Relaxed structures from a DFT study of Ti at the coincidence interface of Rh(111) with Si-terminated 3C-SiC(111)

They can include metastable forms and reference structures, such as a clean host or a free molecule. Learned potentials proposed many of the starting structures, and made any amorphous part.

A slab (C36Rh84Si36Ti, net moment 1.4 μB), relaxed in r2SCAN with the first 30 atoms held:
157
Lattice="8.0618 4.6545 0 -8.0618 4.6545 0 0 0 36.14" pbc="T T F"
Si -5.377 3.107 14.035
Si -0.003 3.106 14.035
Si 5.372 3.107 14.035
Si -2.696 4.651 14.035
Si 2.679 4.651 14.035
Si 8.054 4.651 14.035
Si -5.374 6.2 14.035
Si 0 6.201 14.035
Si 5.375 6.201 14.035
C -4.483 4.653 14.525
C 0.892 4.653 14.525
C 6.267 4.653 14.525
C 0.892 1.55 14.658
C -1.795 3.102 14.677
C 3.579 3.101 14.677
C -1.795 6.204 14.658
C 3.579 6.204 14.658
C 0.892 7.756 14.677
Rh -3.145 2.312 16.517
Rh -0.436 2.327 16.517
Rh 2.23 2.311 16.517
Rh -7.179 4.664 16.517
Rh -1.804 4.665 16.517
Rh 3.57 4.665 16.517
Rh -3.123 6.982 16.517
Rh -0.457 6.966 16.517
Rh 2.251 6.982 16.517
Rh -4.483 4.653 16.585
Rh 0.892 4.653 16.585
Rh 6.267 4.653 16.585
Ti 0.914 4.653 4.756
Si 2.673 1.571 6.496
Si -0.012 3.093 6.464
Si 5.364 3.097 6.518
Si -8.06 4.654 6.51
Si -2.678 4.653 6.503
Si 2.691 4.653 6.451
Si -0.012 6.215 6.465
Si 5.364 6.21 6.518
Si 2.673 7.736 6.497
C 0.888 1.549 7.101
C -1.8 3.098 7.103
C 3.581 3.106 7.106
C -4.487 4.654 7.058
C 0.883 4.654 7.125
C 6.266 4.653 7.088
C -1.8 6.209 7.102
C 3.581 6.201 7.105
C 0.888 7.759 7.101
Si 0.892 1.552 9.003
Si -1.795 3.103 9.004
Si 3.578 3.102 9.005
Si -4.484 4.653 8.987
Si 0.894 4.653 8.983
Si 6.266 4.653 9.002
Si -1.795 6.203 9.004
Si 3.578 6.204 9.005
Si 0.892 7.754 9.004
C -0.901 1.548 9.613
C -3.59 3.106 9.61
C 1.786 3.105 9.615
C -6.27 4.653 9.609
C -0.895 4.653 9.613
C 4.478 4.653 9.615
C -3.59 6.2 9.61
C 1.786 6.201 9.615
C -0.902 7.758 9.613
Si -0.9 1.548 11.514
Si -3.59 3.106 11.511
Si 1.786 3.104 11.512
Si -6.27 4.653 11.511
Si -0.896 4.653 11.511
Si 4.477 4.653 11.514
Si -3.589 6.2 11.512
Si 1.787 6.202 11.512
Si -0.901 7.757 11.514
C -2.696 1.561 12.123
C 2.679 1.56 12.124
C -0.01 3.092 12.124
C -8.054 4.652 12.122
C -2.679 4.652 12.124
C 2.695 4.652 12.124
C -0.009 6.215 12.124
C -2.698 7.746 12.123
C 2.677 7.747 12.124
Rh 0.888 1.547 18.67
Rh -1.803 1.561 18.736
Rh -5.839 3.866 18.735
Rh -3.129 3.871 18.736
Rh -0.465 3.865 18.735
Rh 2.245 3.87 18.736
Rh 4.91 3.866 18.735
Rh -4.49 6.215 18.736
Rh -1.8 6.202 18.67
Rh 0.884 6.215 18.736
Rh 3.575 6.202 18.67
Rh -0.442 8.525 18.736
Rh -0.459 0.771 20.903
Rh -4.49 3.095 20.903
Rh -1.802 3.097 20.933
Rh 0.884 3.095 20.903
Rh 3.572 3.097 20.933
Rh -5.836 5.424 20.904
Rh -3.146 5.425 20.903
Rh -0.461 5.424 20.904
Rh 2.229 5.425 20.903
Rh 4.913 5.424 20.903
Rh -1.803 7.75 20.903
Rh 0.885 7.752 20.933
Rh -3.151 2.321 23.107
Rh -0.461 2.318 23.107
Rh 2.224 2.321 23.107
Rh -7.178 4.649 23.107
Rh -4.492 4.647 23.11
Rh -1.803 4.649 23.107
Rh 0.882 4.647 23.11
Rh 3.571 4.649 23.107
Rh 6.257 4.647 23.11
Rh -3.148 6.972 23.107
Rh -0.464 6.975 23.107
Rh 2.226 6.972 23.107
Rh -1.807 1.542 25.314
Rh 0.88 1.543 25.309
Rh -5.839 3.871 25.314
Rh -3.152 3.87 25.314
Rh -0.464 3.871 25.314
Rh 2.222 3.87 25.314
Rh 4.91 3.871 25.314
Rh -4.495 6.196 25.314
Rh -1.808 6.197 25.309
Rh 0.88 6.196 25.314
Rh 3.567 6.197 25.309
Rh -0.465 8.524 25.314
Rh -0.463 0.767 27.491
Rh -4.496 3.094 27.492
Rh -1.808 3.094 27.493
Rh 0.879 3.094 27.492
Rh 3.567 3.094 27.493
Rh -5.839 5.422 27.492
Rh -3.15 5.422 27.491
Rh -0.465 5.422 27.492
Rh 2.224 5.422 27.491
Rh 4.91 5.422 27.492
Rh -1.808 7.748 27.492
Rh 0.879 7.749 27.493
Rh -3.156 2.316 29.645
Rh -0.466 2.316 29.645
Rh 2.219 2.316 29.645
Rh -7.186 4.645 29.645
Rh -4.498 4.644 29.645
Rh -1.812 4.645 29.645
Rh 0.877 4.644 29.645
Rh 3.563 4.645 29.645
Rh 6.251 4.644 29.645
Rh -3.153 6.97 29.645
Rh -0.468 6.97 29.645
Rh 2.221 6.97 29.645
